Relaxed crystal structures

LiB2O3F (R3), relaxed in r2SCAN:
{"group": "R3", "cell": {"a": 4.43, "c": 13.661}, "sites": [["B", "3a", 0, 0, 0], ["B", "3a", 0, 0, 0.6372], ["F", "3a", 0, 0, 0.5319], ["Li", "3a", 0, 0, 0.3984], ["O", "9b", 0.3307, 0.2809, 0.0035]]}

LiSc2CF3 (P63/mmc), relaxed in r2SCAN:
{"group": "P6_3/mmc", "cell": {"a": 3.291, "c": 17.486}, "sites": [["C", "2a", 0, 0, 0], ["Sc", "4f", "1/3", "2/3", 0.0721], ["F", "4f", "1/3", "2/3", 0.6342], ["Li", "2d", "1/3", "2/3", 0.75], ["F", "2c", "1/3", "2/3", 0.25]]}

Li3PdO2F (Pmmm), relaxed in r2SCAN:
{"group": "Pmmm", "cell": {"a": 3.821, "b": 2.97, "c": 5.954}, "sites": [["Pd", "1a", 0, 0, 0], ["O", "2r", 0, 0.5, 0.2339], ["Li", "2t", 0.5, 0.5, 0.2831], ["Li", "1c", 0, 0, 0.5], ["F", "1d", 0.5, 0, 0.5]]}

Li2MgPdO3 (Pmmm), relaxed in r2SCAN:
{"group": "Pmmm", "cell": {"a": 3.951, "b": 3.016, "c": 5.933}, "sites": [["Pd", "1a", 0, 0, 0], ["O", "2r", 0, 0.5, 0.2337], ["Li", "2t", 0.5, 0.5, 0.2963], ["Mg", "1c", 0, 0, 0.5], ["O", "1d", 0.5, 0, 0.5]]}

Li2MgPdO3 (Pmmn), relaxed in r2SCAN:
{"group": "Pmmn", "origin": 2, "cell": {"a": 3.979, "b": 3.001, "c": 11.98}, "sites": [["Pd", "2a", 0.25, 0.25, 0.1877], ["Li", "2a", 0.25, 0.25, 0.9613], ["Li", "2a", 0.25, 0.25, 0.664], ["Mg", "2a", 0.25, 0.25, 0.4391], ["O", "2b", 0.25, 0.75, 0.0725], ["O", "2b", 0.25, 0.75, 0.304], ["O", "2b", 0.25, 0.75, 0.5594]]}

Li2MgPdO3 (Pmmm), relaxed in r2SCAN:
{"group": "Pmmm", "cell": {"a": 3.98, "b": 2.998, "c": 17.986}, "sites": [["Pd", "1a", 0, 0, 0], ["O", "2r", 0, 0.5, 0.077], ["Li", "2t", 0.5, 0.5, 0.0997], ["Li", "2q", 0, 0, 0.151], ["O", "2s", 0.5, 0, 0.1736], ["Pd", "2t", 0.5, 0.5, 0.2504], ["O", "2s", 0.5, 0, 0.328], ["Li", "2q", 0, 0, 0.349], ["Mg", "2t", 0.5, 0.5, 0.417], ["O", "2r", 0, 0.5, 0.4174], ["Mg", "1c", 0, 0, 0.5], ["O", "1d", 0.5, 0, 0.5]]}

Li2MgPdO3 (Pmmn), relaxed in r2SCAN:
{"group": "Pmmn", "origin": 2, "cell": {"a": 3.983, "b": 2.996, "c": 24.01}, "sites": [["Li", "2a", 0.25, 0.25, 0.9809], ["O", "2b", 0.25, 0.75, 0.0362], ["Pd", "2a", 0.25, 0.25, 0.0939], ["O", "2b", 0.25, 0.75, 0.1516], ["Li", "2a", 0.25, 0.25, 0.8314], ["Li", "2a", 0.25, 0.25, 0.2071], ["O", "2b", 0.25, 0.75, 0.776], ["Pd", "2a", 0.25, 0.25, 0.7184], ["O", "2b", 0.25, 0.75, 0.6604], ["Li", "2a", 0.25, 0.25, 0.3555], ["Mg", "2a", 0.25, 0.25, 0.5935], ["O", "2b", 0.25, 0.75, 0.4071], ["Mg", "2a", 0.25, 0.25, 0.4683], ["O", "2b", 0.25, 0.75, 0.5321]]}

Li2MgPdO3 (Pmm2), relaxed in r2SCAN:
{"group": "Pmm2", "cell": {"a": 3.586, "b": 3.048, "c": 6.816}, "sites": [["Pd", "1a", 0, 0, 0], ["O", "1b", 0, 0.5, 0.1988], ["Mg", "1d", 0.5, 0.5, 0.3273], ["O", "1c", 0.5, 0, 0.5091], ["Li", "1d", 0.5, 0.5, 0.7119], ["Li", "1a", 0, 0, 0.6038], ["O", "1b", 0, 0.5, 0.7996]]}
